Relaxed crystal structures

HOF (P212121), relaxed in HSE06+D3:
{"group": "P2_12_12_1", "cell": {"a": 4.75, "b": 3.657, "c": 7.642}, "sites": [["O", "4a", 0.2322, 0.3897, 0.058], ["F", "4a", 0.2501, 0.2812, 0.2338], ["H", "4a", 0.4135, 0.2928, 0.0141]]}

NH3OF4 (R3m), relaxed in r2SCAN+rVV10:
{"group": "R3m", "cell": {"a": 7.518, "c": 6.8}, "sites": [["F", "3a", 0, 0, 0], ["N", "3a", 0, 0, 0.4159], ["O", "3a", 0, 0, 0.5746], ["F", "9b", 0.1782, -0.1782, -0.0505], ["H", "9b", 0.1043, -0.1043, -0.0137]]}

NH3OF4 (P1), no spin, relaxed in r2SCAN+rVV10:
{"group": "P1", "cell": {"a": 4.448, "b": 4.875, "c": 4.814, "alpha": 86.16, "beta": 113.83, "gamma": 104.06}, "sites": [["F", "1a", 0, 0, 0], ["N", "1a", 0.5785, 0.3803, 0.5053], ["O", "1a", 0.8051, 0.5452, 0.5965], ["F", "1a", 0.1277, 0.5826, 0.2539], ["F", "1a", 0.3924, 0.3613, -0.1117], ["F", "1a", -0.2547, 0.0196, 0.3478], ["H", "1a", 0.1031, 0.7633, 0.1512], ["H", "1a", 0.843, 0.0371, 0.1956], ["H", "1a", 0.2292, 0.2022, 0.9305]]}

(HF)2(OF2) (Cm), relaxed in r2SCAN+rVV10:
{"group": "Cm", "cell": {"a": 5.907, "b": 7.349, "c": 4.091, "beta": 75.46}, "sites": [["F", "2a", 0.106, 0, 0], ["F", "2a", 0.8839, 0, 0.5797], ["H", "2a", 0.0182, 0, 0.2373], ["H", "2a", 0.9706, 0, 0.7535], ["O", "2a", 0.4487, 0, 0.4087], ["F", "4b", 0.5481, 0.1498, 0.2121]]}

OF2 (Aea2), no spin, relaxed in r2SCAN+rVV10:
{"group": "Aea2", "cell": {"a": 5.371, "b": 6.022, "c": 5.142}, "sites": [["O", "4a", 0, 0, 0], ["F", "8b", 0.1091, 0.1551, 0.1688]]}

H2OF3 (P2), relaxed in r2SCAN+rVV10:
{"group": "P2", "cell": {"a": 5.798, "b": 4.013, "c": 6.545, "beta": 119.23}, "sites": [["O", "2e", 0.11, 0, 0.0778], ["F", "2e", 0.2755, 0.2777, 0.0311], ["F", "2e", 0.7364, 0.7692, 0.2734], ["F", "2e", 0.7456, 0.2697, 0.4807], ["H", "2e", 0.733, 0.9783, 0.3486], ["H", "2e", 0.7343, 0.4715, 0.3926]]}

H2OF3 (C2), relaxed in r2SCAN+rVV10:
{"group": "C2", "cell": {"a": 11.032, "b": 4.084, "c": 5.754, "beta": 109.78}, "sites": [["O", "4c", 0.0134, 0, 0.409], ["H", "4c", 0.193, 0.9581, 0.1875], ["H", "4c", 0.2075, 0.4624, 0.235], ["F", "4c", 0.068, 0.2767, 0.7743], ["F", "4c", 0.1552, 0.7553, 0.1061], ["F", "4c", 0.2433, 0.2598, 0.3231]]}

(HF)3(OF2) (P1), no spin, relaxed in r2SCAN+rVV10:
{"group": "P1", "cell": {"a": 3.022, "b": 6.427, "c": 5.886, "alpha": 116.64, "beta": 99.39, "gamma": 70.85}, "sites": [["F", "1a", -0.031, 0.163, 0.064], ["F", "1a", -0.1935, -0.0406, 0.2891], ["F", "1a", 0.3159, -0.0592, 0.6482], ["H", "1a", -0.0821, 0.081, 0.1575], ["H", "1a", 0.01, -0.0486, 0.4334], ["H", "1a", 0.1647, 0.0258, 0.8127], ["F", "1a", 0.1091, 0.4692, 0.541], ["F", "1a", 0.2994, 0.4673, 0.9179], ["O", "1a", 0.0097, 0.6123, 0.7997]]}

NH3OF4 (P1), relaxed in r2SCAN+rVV10:
{"group": "P1", "cell": {"a": 4.449, "b": 4.875, "c": 4.813, "alpha": 86.16, "beta": 113.84, "gamma": 104.06}, "sites": [["F", "1a", 0, 0, 0], ["N", "1a", 0.5784, 0.3803, 0.5051], ["O", "1a", 0.805, 0.5451, 0.5964], ["F", "1a", 0.1277, 0.5825, 0.2538], ["F", "1a", 0.3923, 0.3612, -0.1117], ["F", "1a", -0.2549, 0.0195, 0.3477], ["H", "1a", 0.1031, 0.7633, 0.1512], ["H", "1a", 0.8429, 0.037, 0.1955], ["H", "1a", 0.2291, 0.2022, 0.9305]]}

(HF)2(CO2) (Cm), relaxed in r2SCAN+rVV10:
{"group": "Cm", "cell": {"a": 6.055, "b": 7.744, "c": 3.964, "beta": 70.9}, "sites": [["F", "2a", 0.11, 0, 0], ["F", "2a", 0.8724, 0, 0.6201], ["H", "2a", 0.0151, 0, 0.2531], ["H", "2a", 0.9679, 0, 0.7774], ["C", "2a", 0.4927, 0, 0.3166], ["O", "4b", 0.4926, 0.1499, 0.3167]]}

H2OF3 (C2), relaxed in r2SCAN+rVV10:
{"group": "C2", "cell": {"a": 18.814, "b": 4.071, "c": 3.248, "beta": 81.74}, "sites": [["O", "4c", 0.0274, 0, 0.0708], ["F", "4c", 0.0794, 0.2732, 0.8464], ["F", "4c", 0.1476, 0.7506, 0.3457], ["F", "4c", 0.2177, 0.2525, 0.2734], ["H", "4c", 0.1758, 0.9524, 0.321], ["H", "4c", 0.1899, 0.4564, 0.2998]]}

H2OF3 (P2), relaxed in r2SCAN+rVV10:
{"group": "P2", "cell": {"a": 5.966, "b": 3.354, "c": 6.467, "beta": 108.62}, "sites": [["O", "2e", 0.0993, 0, 0.0475], ["H", "2e", 0.242, 0.7097, 0.4826], ["H", "2e", 0.3482, 0.0737, 0.7817], ["F", "2e", 0.141, 0.5728, 0.3592], ["F", "2e", 0.2508, 0.3222, 0.9374], ["F", "2e", 0.4147, 0.9066, 0.6963]]}
